Relaxed crystal structures

YSbO4 (P21/c), relaxed in r2SCAN:
{"group": "P2_1/c", "cell": {"a": 5.255, "b": 10.512, "c": 5.562, "beta": 95.93}, "sites": [["Y", "4e", 0.988, 0.8888, 0.2638], ["Sb", "4e", 0.436, 0.8636, 0.8468], ["O", "4e", 0.721, -0.0165, 0.9274], ["O", "4e", 0.6032, 0.7329, 0.6536], ["O", "4e", 0.1247, 0.7889, 0.9361], ["O", "4e", 0.252, 0.96, 0.5879]]}

YSbO4 (P4/nbm), relaxed in r2SCAN:
{"group": "P4/nbm", "origin": 2, "cell": {"a": 5.428, "c": 5.069}, "sites": [["Y", "2a", 0.25, 0.25, 0], ["Sb", "2d", 0.75, 0.25, 0.5], ["O", "8m", 0.0613, 0.9387, 0.2544]]}
